Relaxed surfaces of Zr2B2Pb (P-6m2)

Miller indices refer to the conventional cell with roughly a = 3.2 Å, c = 8.4 Å. A slab's termination, or an adsorbate's site, needn't be the most stable one. Unless it was free, the lattice is the bulk crystal's, which may come from another functional.

A (0001) slab (4 B, 2 Pb and 4 Zr atoms), relaxed in PBEsol with the first 4 atoms held:
10
Lattice="3.2498 0 0 -1.6249 2.8144 0 0 0 29.1201" pbc="T T F"
Pb 0 1.876 13.308
Zr 0 0 15.812
B 1.625 0.938 17.464
B 0 1.876 17.464
Zr 0 0 7.504
B 1.625 0.938 9.144
B 0 1.876 9.141
Zr 0 0 10.79
Zr 0 0 19.119
Pb 0 1.876 21.809

A (11-22) slab (14 B, 7 Pb and 14 Zr atoms), relaxed in PBEsol:
35
Lattice="5.6288 0 0 0 8.9244 0 0 0 25.2836" pbc="T T F"
Zr 5.596 6.328 7.605
Pb 4.789 3.3 7.8
B 1.893 7.635 8.239
B 3.717 7.644 8.238
Zr 5.611 0.22 8.604
Zr 2.818 5.574 9.06
Pb 1.943 2.667 9.291
B 0.916 7.133 9.68
B 4.68 7.126 9.685
Zr 2.791 8.69 10.176
Zr 5.622 5.016 10.543
Pb 4.729 2.112 10.978
B 3.736 6.554 11.15
B 1.857 6.557 11.151
Zr 5.612 8.104 11.755
Zr 2.792 4.416 12.035
Pb 1.91 1.504 12.642
B 0.924 5.966 12.642
B 4.669 5.966 12.642
Zr 2.792 7.516 13.248
Zr 5.612 3.828 13.529
B 1.857 5.375 14.132
B 3.736 5.377 14.134
Pb 4.729 0.895 14.306
Zr 5.622 6.916 14.74
Zr 2.791 3.242 15.108
B 0.916 4.798 15.603
B 4.68 4.806 15.599
Pb 1.943 0.34 15.993
Zr 2.818 6.358 16.224
Zr 5.611 2.787 16.68
B 1.893 4.297 17.044
B 3.717 4.288 17.046
Pb 4.789 8.632 17.484
Zr 5.596 5.604 17.679

A (10-12) slab (12 B, 6 Pb and 12 Zr atoms), relaxed in PBEsol with the first 10 atoms held:
30
Lattice="3.2498 0 0 0 10.0383 0 0 0 27.4284" pbc="T T F"
Pb 0 1.337 12.161
B 1.625 6.356 12.161
Zr 0 8.25 12.311
Zr 1.625 3.936 12.788
B 0 5.83 12.937
B 0 4.778 14.491
Pb 1.625 9.797 14.491
Zr 1.625 6.672 14.641
Zr 0 2.357 15.118
B 1.625 4.252 15.268
Pb 0 4.436 7.133
Zr 0 1.203 7.596
B 1.625 9.507 7.691
Zr 1.625 7.066 8.184
B 0 8.949 8.281
Pb 1.625 2.982 9.644
B 0 7.935 9.852
Zr 1.625 9.848 10.034
Zr 0 5.522 10.446
B 1.625 7.411 10.604
B 1.625 3.182 16.811
Zr 0 5.072 17.013
Pb 0 8.09 16.993
Zr 1.625 0.744 17.36
B 0 2.633 17.559
B 0 1.599 19.141
Zr 1.625 3.466 19.218
Pb 1.625 6.508 19.628
B 1.625 1.032 19.717
Zr 0 9.331 19.788

A (11-20) slab (14 B, 7 Pb and 14 Zr atoms), relaxed in PBEsol:
35
Lattice="5.6288 0 0 0 8.3117 0 0 0 24.7494" pbc="T T F"
Pb 1.854 4.156 7.356
Zr 0.038 1.502 7.523
Zr 0.038 6.81 7.523
B 3.757 0 7.639
B 1.912 0 7.656
Pb 4.693 4.156 8.807
Zr 2.822 1.651 9.091
Zr 2.822 6.661 9.091
B 0.938 0 9.196
B 4.7 0 9.186
Pb 1.86 4.156 10.657
B 1.865 0 10.77
B 3.743 0 10.768
Zr 5.614 1.662 10.761
Zr 5.614 6.65 10.761
B 0.922 0 12.375
B 4.675 0 12.375
Zr 2.792 1.653 12.375
Pb 4.656 4.156 12.375
Zr 2.792 6.659 12.375
B 1.865 0 13.979
B 3.743 0 13.981
Zr 5.614 1.662 13.988
Zr 5.614 6.65 13.988
Pb 1.86 4.156 14.092
B 0.938 0 15.554
B 4.7 0 15.564
Zr 2.822 1.651 15.658
Zr 2.822 6.661 15.658
Pb 4.693 4.156 15.943
B 1.912 0 17.093
B 3.757 0 17.111
Zr 0.038 1.502 17.227
Zr 0.038 6.81 17.227
Pb 1.854 4.156 17.393

A (10-17) slab (20 B, 10 Pb and 20 Zr atoms), relaxed in PBEsol with the first 22 atoms held:
50
Lattice="3.2498 0 0 1.6249 21.3825 0 0 0 27.645" pbc="T T F"
Zr 1.625 18.785 11.63
B 3.25 1.502 11.694
Pb 3.25 11.761 11.876
B 1.625 21.156 12.423
Zr 3.25 3.873 12.487
Zr 3.25 16.192 12.724
B 3.25 20.292 12.788
Pb 1.625 9.168 12.97
B 3.25 18.563 13.517
Zr 1.625 1.28 13.581
Zr 1.625 13.599 13.818
B 1.625 17.698 13.882
Pb 3.25 6.575 14.064
B 1.625 15.97 14.611
Zr 1.625 20.07 14.675
Zr 3.25 11.006 14.912
B 3.25 15.105 14.976
Pb 1.625 3.982 15.158
B 3.25 13.377 15.705
Zr 3.25 17.476 15.769
Zr 1.625 8.412 16.006
B 1.625 12.512 16.07
Pb 1.625 1.532 7.003
Pb 1.625 20.045 8.18
Zr 1.625 5.101 8.445
B 1.625 7.432 9.32
Pb 3.25 17.194 9.422
Zr 3.25 2.583 9.468
B 3.25 6.643 9.515
Zr 3.25 8.925 10.245
B 3.25 4.938 10.274
Zr 1.625 0.01 10.533
Pb 1.625 14.435 10.543
B 1.625 4.081 10.622
B 1.625 2.356 11.348
Zr 1.625 6.423 11.463
Pb 3.25 1.218 16.476
B 1.625 10.793 16.799
Zr 1.625 14.875 16.86
Zr 3.25 5.886 17.012
B 3.25 9.936 17.152
Pb 3.25 19.875 17.652
B 3.25 8.217 17.875
Zr 3.25 12.288 17.946
Zr 1.625 3.371 18.238
B 1.625 7.351 18.206
B 1.625 5.653 18.923
Zr 1.625 9.686 19.036
B 3.25 4.86 19.137
Zr 3.25 7.142 20.038

A (21-33) slab (22 B, 11 Pb and 22 Zr atoms), relaxed in PBEsol with the first 21 atoms held:
55
Lattice="8.5982 0 0 0.6142 8.9033 0 0 0 26.1153" pbc="T T F"
Pb 6.756 2.227 10.906
B 1.228 6.488 11.403
Zr 4.913 4.692 11.472
B 3.071 6.361 11.734
Zr 7.984 8.158 11.664
Pb 3.685 1.846 11.899
B 6.756 6.107 12.396
Zr 1.842 4.31 12.465
B 8.598 5.98 12.727
Zr 4.913 7.777 12.657
Pb 0.614 1.465 12.892
B 3.685 5.726 13.389
Zr 7.37 3.929 13.458
Zr 1.842 7.396 13.65
B 5.527 5.599 13.72
Pb 6.142 1.084 13.885
B 0.614 5.345 14.382
Zr 4.299 3.548 14.451
Zr 7.37 7.014 14.643
B 2.457 5.218 14.713
Pb 3.071 0.702 14.878
Zr 8.636 6.291 7.618
Pb 7.431 3.349 7.706
B 6.942 7.762 7.935
Zr 5.561 5.9 8.52
Zr 8.029 0.273 8.619
B 1.862 7.524 8.588
Pb 4.38 2.968 8.652
B 3.617 7.404 8.88
Zr 2.484 5.406 9.541
B 7.424 7.203 9.507
Zr 5.52 8.84 9.505
Pb 1.29 2.591 9.64
B 0.633 7.085 9.825
B 4.3 6.845 10.442
Zr 7.983 5.058 10.498
B 6.142 6.74 10.748
Zr 2.473 8.533 10.657
B 6.142 4.964 15.366
Zr 1.193 3.167 15.466
Zr 4.313 6.646 15.613
B 7.979 4.848 15.672
Pb 8.593 0.332 16.149
B 3.054 4.611 16.287
Zr 6.755 2.853 16.583
B 4.856 4.478 16.61
Zr 1.241 6.294 16.569
B 8.675 4.309 17.23
Pb 6.122 8.788 17.175
Zr 3.636 2.51 17.49
B 1.834 4.168 17.536
Zr 6.735 5.748 17.617
Pb 3.056 8.475 18.101
B 5.352 3.944 18.179
Zr 3.61 5.402 18.498

A (0001) slab (8 B, 4 Pb and 8 Zr atoms), relaxed in PBEsol:
20
Lattice="3.2498 0 0 0 5.6288 0 0 0 31.6234" pbc="T T F"
Pb 1.625 5.531 7.412
Zr 1.625 2.721 9.955
Zr 0 5.535 10.028
B 1.625 0.853 11.649
B 0 1.792 11.638
B 0 3.65 11.642
B 1.625 4.587 11.647
Zr 1.625 2.719 13.295
Zr 0 5.535 13.3
Pb 0 1.786 15.813
Pb 1.625 4.601 15.81
Zr 1.625 2.721 18.324
Zr 0 5.534 18.329
B 1.625 0.835 19.981
B 0 1.773 19.976
B 0 3.668 19.974
B 1.625 4.606 19.986
Zr 1.625 2.721 21.595
Zr 0 5.535 21.669
Pb 0 2.716 24.212

A (21-34) slab (22 B, 11 Pb and 22 Zr atoms), relaxed in PBEsol with the first 20 atoms held:
55
Lattice="8.5982 0 0 3.6849 9.3375 0 0 0 25.0281" pbc="T T F"
B 6.142 6.106 10.778
Zr 11.055 7.9 10.9
Zr 4.913 3.989 11.288
Pb 3.685 1.114 11.409
B 9.826 5.783 11.409
B 3.071 5.621 11.725
Zr 7.984 7.415 11.847
Zr 1.842 3.504 12.234
Pb 0.614 0.629 12.356
B 6.756 5.298 12.356
B 8.598 5.136 12.672
Zr 4.913 6.931 12.794
Zr 7.37 3.019 13.181
Pb 6.142 0.145 13.303
B 3.685 4.813 13.303
B 5.527 4.652 13.619
Zr 10.441 6.446 13.741
Zr 4.299 2.534 14.128
B 9.212 4.329 14.25
Pb 6.756 8.997 14.25
Pb 7.467 3.026 7.308
Zr 8.548 6.029 7.61
B 4.975 7.638 7.87
Zr 11.75 9.105 7.944
B 6.709 7.468 8.066
Pb 4.334 2.528 8.236
Zr 5.575 5.399 8.514
B 10.455 7.192 8.665
B 3.697 7.002 8.919
Zr 8.583 8.792 8.94
Pb 1.282 2.075 9.198
Zr 2.446 4.922 9.427
B 7.364 6.722 9.579
B 9.211 6.595 9.859
Zr 5.527 8.393 9.975
Pb 6.783 1.647 10.236
Zr 8.003 4.469 10.34
B 4.298 6.25 10.474
B 2.457 4.172 14.553
Zr 7.371 5.965 14.686
Zr 1.206 2.03 15.045
B 6.146 3.837 15.154
B 7.988 3.696 15.448
Pb 3.673 8.461 15.487
Zr 4.358 5.491 15.602
Zr 6.753 1.623 16.068
B 3.055 3.416 16.1
B 4.905 3.23 16.363
Zr 9.777 4.983 16.516
Pb 9.167 8.022 16.494
Zr 3.626 1.288 17.039
B 8.648 2.939 16.953
B 1.786 2.744 17.154
Zr 6.765 4.393 17.403
Pb 6.157 7.526 17.374

A (10-16) slab (18 B, 9 Pb and 18 Zr atoms), relaxed in PBEsol with the first 20 atoms held:
45
Lattice="3.2498 0 0 0 18.8212 0 0 0 28.4972" pbc="T T F"
Zr 0 16.712 11.817
Zr 0 4.4 12.297
B 0 0.304 12.472
Pb 1.625 9.714 12.472
B 1.625 18.283 12.886
Zr 1.625 14.187 13.06
Zr 1.625 1.875 13.54
Pb 0 7.189 13.714
B 1.625 16.6 13.714
B 0 15.758 14.129
Zr 0 11.662 14.303
Zr 0 18.171 14.783
Pb 1.625 4.664 14.957
B 0 14.075 14.957
B 1.625 13.233 15.372
Zr 1.625 9.136 15.546
Zr 1.625 15.646 16.026
Pb 0 2.139 16.2
B 1.625 11.55 16.2
B 0 10.708 16.614
Pb 1.625 1.267 7.262
Pb 0 17.434 8.382
Zr 0 2.948 9.375
Pb 1.625 14.828 9.799
B 0 5.32 10.144
B 1.625 4.528 10.382
Zr 1.625 0.434 10.571
Zr 1.625 6.847 10.976
Pb 0 12.224 11.004
B 1.625 2.837 11.241
B 0 2 11.636
Zr 0 6.686 16.747
Zr 0 13.113 17.263
B 0 9.064 17.445
Pb 1.625 18.257 17.686
B 1.625 8.23 17.842
Zr 1.625 4.188 17.91
Zr 1.625 10.616 18.505
B 1.625 6.559 18.638
B 0 5.713 19.014
Zr 0 1.734 19.273
Zr 0 8.083 19.732
B 0 4.056 19.833
B 1.625 3.276 20.085
Zr 1.625 5.607 20.859

A (22-43) slab (28 B, 14 Pb and 28 Zr atoms), relaxed in PBEsol with the first 27 atoms held:
70
Lattice="5.6288 0 0 2.8144 17.3234 0 0 0 26.0651" pbc="T T F"
B 1.876 7.061 11.084
B 3.753 7.061 11.084
Zr 2.814 13.909 11.398
Pb 4.691 2.616 11.473
Zr 5.629 8.647 11.549
B 4.691 15.494 11.863
B 6.567 15.494 11.863
Zr 2.814 5.018 12.178
Pb 1.876 11.049 12.253
Zr 2.814 17.08 12.328
B 4.691 6.604 12.643
B 6.567 6.604 12.643
Pb 1.876 2.159 13.033
Zr 5.629 13.451 12.957
Zr 2.814 8.19 13.108
B 3.753 15.037 13.422
B 7.505 15.037 13.422
Zr 5.629 4.561 13.737
Pb 4.691 10.592 13.812
Zr 5.629 16.623 13.887
B 1.876 6.147 14.202
B 3.753 6.147 14.202
Zr 2.814 12.994 14.517
Pb 4.691 1.702 14.592
Zr 5.629 7.733 14.667
B 4.691 14.58 14.982
B 6.567 14.58 14.982
Pb 4.716 12.354 7.438
Zr 5.611 6.503 7.588
Pb 4.778 3.513 8.096
B 1.913 7.872 8.098
B 3.737 7.878 8.097
Zr 5.631 9.406 8.331
Zr 2.848 14.936 8.327
Pb 7.538 11.976 8.841
B 4.72 16.367 8.882
B 6.561 16.368 8.864
Zr 5.63 0.554 9.126
Zr 2.837 5.893 9.102
Pb 1.932 3.036 9.633
B 4.698 7.493 9.584
B 6.564 7.497 9.576
Zr 5.645 14.378 9.81
Zr 2.806 9.109 9.931
B 3.752 15.943 10.346
B 7.516 15.94 10.342
Pb 4.717 11.511 10.545
Zr 5.64 5.466 10.637
Zr 2.811 0.225 10.728
Zr 2.804 4.096 15.342
Zr 2.831 16.179 15.428
B 0.932 5.696 15.712
B 4.695 5.696 15.705
Pb 1.924 10.097 15.676
Zr 5.633 12.529 16.128
Zr 2.833 7.274 16.205
Pb 1.931 1.282 16.446
B 3.761 14.155 16.481
B 7.522 14.15 16.476
Zr 5.624 3.763 16.929
Zr 5.664 15.749 16.962
B 1.903 5.298 17.189
B 3.737 5.292 17.191
Pb 4.723 9.63 17.294
Zr 5.61 6.67 17.707
Zr 2.869 12.265 17.699
Pb 4.763 0.807 17.971
B 4.746 13.771 17.963
B 6.57 13.753 17.96
Zr 2.813 15.14 18.467

A (10-15) slab (16 B, 8 Pb and 16 Zr atoms), relaxed in PBEsol with the first 15 atoms held:
40
Lattice="3.2498 0 0 1.6249 16.3434 0 0 0 26.4336" pbc="T T F"
B 1.625 0.188 11.308
Pb 3.25 7.956 11.547
Zr 1.625 2.644 11.777
Zr 3.25 12.46 11.794
B 3.25 14.916 12.263
B 1.625 14.108 12.74
Pb 1.625 5.533 12.978
Zr 3.25 0.221 13.208
Zr 1.625 10.037 13.225
B 1.625 12.493 13.694
B 3.25 11.685 14.171
Pb 3.25 3.11 14.41
Zr 3.25 14.141 14.64
Zr 3.25 7.614 14.657
B 3.25 10.07 15.125
Zr 3.25 3.368 7.6
B 3.25 5.75 8.195
Pb 3.25 13.248 8.294
B 1.625 4.991 8.505
Zr 1.625 0.955 8.933
Zr 1.625 7.343 8.88
B 1.625 3.392 9.441
Pb 1.625 10.464 9.829
B 3.25 2.588 9.894
Zr 3.25 5.023 10.437
Zr 1.625 14.89 10.382
B 3.25 0.986 10.836
B 1.625 9.265 15.59
Pb 1.625 0.629 16.038
Zr 1.625 5.223 15.994
Zr 1.625 11.704 16.084
B 1.625 7.645 16.538
B 3.25 6.834 16.984
Zr 3.25 9.263 17.485
Zr 3.25 2.907 17.553
Pb 1.625 14.433 17.554
B 3.25 5.253 17.924
B 1.625 4.509 18.251
Zr 1.625 6.872 18.829
Pb 3.25 11.882 19.047

A (11-21) slab (28 B, 14 Pb and 28 Zr atoms), relaxed in PBEsol:
70
Lattice="5.6288 0 0 0 16.9381 0 0 0 26.163" pbc="T T F"
Pb 1.903 3.988 7.413
Zr 0.053 6.611 8.042
Zr 2.774 15.151 8.064
B 1.934 8.085 8.443
B 3.773 8.097 8.429
B 0.899 16.57 8.446
B 4.701 16.565 8.448
Zr 2.792 1.165 8.547
Zr 0.061 9.581 8.564
Pb 1.88 12.252 8.695
Pb 4.719 3.735 8.84
Zr 2.848 6.206 9.567
Zr 5.623 14.697 9.618
B 4.717 7.81 9.945
B 0.956 7.805 9.952
B 1.853 16.315 9.966
B 3.722 16.317 9.961
Zr 5.594 1.009 10.174
Zr 2.829 9.459 10.158
Pb 4.705 11.935 10.343
Pb 1.895 3.432 10.599
Zr 0.007 5.892 11.198
Zr 2.784 14.378 11.176
B 1.885 7.521 11.504
B 3.762 7.518 11.502
B 0.905 16.011 11.51
B 4.656 16.01 11.511
Zr 2.786 0.691 11.83
Zr 0.005 9.143 11.803
Pb 1.857 11.631 12.134
Pb 4.683 3.14 12.306
Zr 2.811 5.59 12.773
Zr 5.588 14.056 12.753
B 0.946 7.222 13.082
B 4.691 7.222 13.082
B 1.837 15.691 13.082
B 3.72 15.691 13.082
Zr 5.588 0.388 13.41
Zr 2.811 8.854 13.39
Pb 4.683 11.304 13.857
Pb 1.857 2.813 14.029
Zr 2.786 13.753 14.333
Zr 0.005 5.301 14.36
B 1.885 6.923 14.659
B 3.762 6.926 14.661
B 0.905 15.371 14.653
B 4.656 15.372 14.652
Zr 2.784 0.066 14.987
Zr 0.007 8.552 14.965
Pb 1.895 11.012 15.564
Pb 4.705 2.509 15.82
Zr 2.829 4.985 16.005
Zr 5.594 13.435 15.989
B 0.956 6.639 16.211
B 4.717 6.634 16.218
B 1.853 15.067 16.197
B 3.722 15.065 16.202
Zr 5.623 16.685 16.545
Zr 2.848 8.238 16.596
Pb 4.719 10.709 17.323
Pb 1.88 2.192 17.468
Zr 0.061 4.863 17.599
Zr 2.792 13.279 17.616
B 3.773 6.347 17.734
B 1.934 6.359 17.72
B 0.899 14.812 17.717
B 4.701 14.817 17.715
Zr 0.053 7.833 18.121
Zr 2.774 16.231 18.099
Pb 1.903 10.456 18.75

A (10-15) slab (16 B, 8 Pb and 16 Zr atoms), relaxed in PBEsol with the first 18 atoms held:
40
Lattice="3.2498 0 0 1.6249 16.3434 0 0 0 27.6348" pbc="T T F"
Pb 3.25 7.956 11.547
Zr 1.625 2.644 11.777
Zr 3.25 12.46 11.794
B 3.25 14.916 12.263
B 1.625 14.108 12.74
Pb 1.625 5.533 12.978
Zr 3.25 0.221 13.208
Zr 1.625 10.037 13.225
B 1.625 12.493 13.694
B 3.25 11.685 14.171
Pb 3.25 3.11 14.41
Zr 3.25 14.141 14.64
Zr 3.25 7.614 14.657
B 3.25 10.07 15.125
B 1.625 9.262 15.602
Pb 1.625 0.686 15.841
Zr 1.625 5.19 16.088
Zr 1.625 11.718 16.071
Zr 3.25 3.379 7.613
B 3.25 5.772 8.2
B 1.625 5.014 8.504
Zr 1.625 0.99 8.937
Zr 1.625 7.37 8.893
B 1.625 3.414 9.453
B 3.25 2.603 9.902
Pb 1.625 10.497 9.858
Zr 3.25 5.034 10.44
Zr 1.625 14.889 10.356
B 3.25 0.982 10.835
B 1.625 0.182 11.314
B 1.625 7.627 16.56
B 3.25 6.821 17.014
Zr 3.25 9.26 17.505
Pb 1.625 14.621 17.518
Zr 3.25 2.832 17.567
B 3.25 5.19 18.012
B 1.625 4.421 18.297
Zr 1.625 6.841 18.873
Pb 3.25 12.025 18.977
Pb 1.625 9.468 20.443

A (10-14) slab (14 B, 7 Pb and 14 Zr atoms), relaxed in PBEsol with the first 12 atoms held:
35
Lattice="3.2498 0 0 0 13.9935 0 0 0 26.9167" pbc="T T F"
B 1.625 1.163 11.616
Zr 1.625 3.654 11.831
Zr 1.625 11.156 12.515
Pb 1.625 6.651 12.73
B 1.625 13.647 12.73
B 0 12.893 13.287
Zr 0 1.39 13.502
Zr 0 8.892 14.187
Pb 0 4.386 14.402
B 0 11.383 14.402
B 1.625 10.628 14.959
Zr 1.625 13.119 15.174
Zr 0 3.96 7.604
B 0 6.39 7.932
B 1.625 5.674 8.331
Zr 1.625 8.053 8.414
Pb 1.625 11.369 9.011
Zr 1.625 1.718 9.162
B 1.625 4.185 9.435
B 0 3.426 9.967
Zr 0 5.917 10.247
Zr 0 13.41 10.837
Pb 0 9.064 10.903
B 0 1.906 11.058
Zr 1.625 6.652 15.76
B 1.625 9.112 16.063
Pb 1.625 2.063 16.264
B 0 8.352 16.584
Zr 0 10.829 16.85
Zr 0 4.46 17.531
B 0 6.839 17.686
B 1.625 6.103 18.048
Pb 0 13.704 18.082
Zr 1.625 8.535 18.433
Pb 1.625 11.265 19.763

A (10-17) slab (20 B, 10 Pb and 20 Zr atoms), relaxed in PBEsol with the first 24 atoms held:
50
Lattice="3.2498 0 0 1.6249 21.3825 0 0 0 27.8912" pbc="T T F"
Zr 1.625 1.28 11.639
B 3.25 18.563 11.575
Zr 1.625 13.599 11.876
B 1.625 17.698 11.94
Pb 3.25 6.575 12.122
B 1.625 15.97 12.669
Zr 1.625 20.07 12.733
Zr 3.25 11.006 12.97
B 3.25 15.105 13.034
Pb 1.625 3.982 13.216
B 3.25 13.377 13.763
Zr 3.25 17.476 13.827
Zr 1.625 8.412 14.064
B 1.625 12.512 14.128
Pb 3.25 1.389 14.31
B 1.625 10.784 14.857
Zr 1.625 14.883 14.921
Zr 3.25 5.819 15.158
B 3.25 9.919 15.222
Pb 3.25 20.178 15.404
B 3.25 8.19 15.951
Zr 3.25 12.29 16.015
Zr 1.625 3.226 16.252
B 1.625 7.326 16.316
Pb 3.25 17.787 7.227
Zr 3.25 2.539 7.601
Pb 1.625 14.92 8.375
Zr 3.25 21.266 8.596
B 1.625 3.752 8.686
B 1.625 2.196 9.423
Pb 3.25 12.059 9.646
Zr 1.625 18.741 9.719
B 3.25 1.399 9.767
Zr 3.25 3.863 10.389
B 1.625 21.112 10.485
Pb 1.625 9.266 10.804
Zr 3.25 16.196 10.774
B 3.25 20.274 10.862
Pb 1.625 17.434 16.713
B 1.625 5.617 17.036
Zr 1.625 9.691 17.106
B 3.25 4.768 17.392
Zr 3.25 0.636 17.474
Pb 3.25 14.717 17.889
B 3.25 3.09 18.11
Zr 3.25 7.131 18.187
B 1.625 2.283 18.439
B 1.625 0.742 19.194
Zr 1.625 4.575 19.272
Zr 3.25 1.946 20.273

A (10-13) slab (12 B, 6 Pb and 12 Zr atoms), relaxed in PBEsol with the first 10 atoms held:
30
Lattice="3.2498 0 0 1.6249 11.8479 0 0 0 25.8592" pbc="T T F"
B 3.25 7.168 11.449
Zr 3.25 4.672 11.587
Zr 1.625 8.996 11.968
B 1.625 6.499 12.107
Pb 3.25 0.241 12.436
B 1.625 5.162 13.423
Zr 1.625 2.666 13.562
Zr 3.25 6.99 13.943
B 3.25 4.494 14.081
Pb 3.25 10.083 14.41
Zr 3.25 8.678 7.735
B 3.25 11.129 7.702
Zr 3.25 1.01 7.963
Pb 3.25 4.37 8.095
B 1.625 10.482 8.191
B 1.625 9.174 9.516
Zr 1.625 6.676 9.603
B 3.25 8.508 10.145
Zr 3.25 11.009 10.066
Pb 1.625 2.365 10.287
Zr 3.25 0.672 15.441
B 3.25 3.156 15.388
Zr 1.625 4.968 15.935
B 1.625 2.472 16.011
Pb 1.625 7.985 16.651
B 1.625 1.132 17.322
Zr 3.25 10.598 17.501
B 3.25 0.455 17.782
Zr 3.25 2.927 17.809
Pb 3.25 5.84 18.737
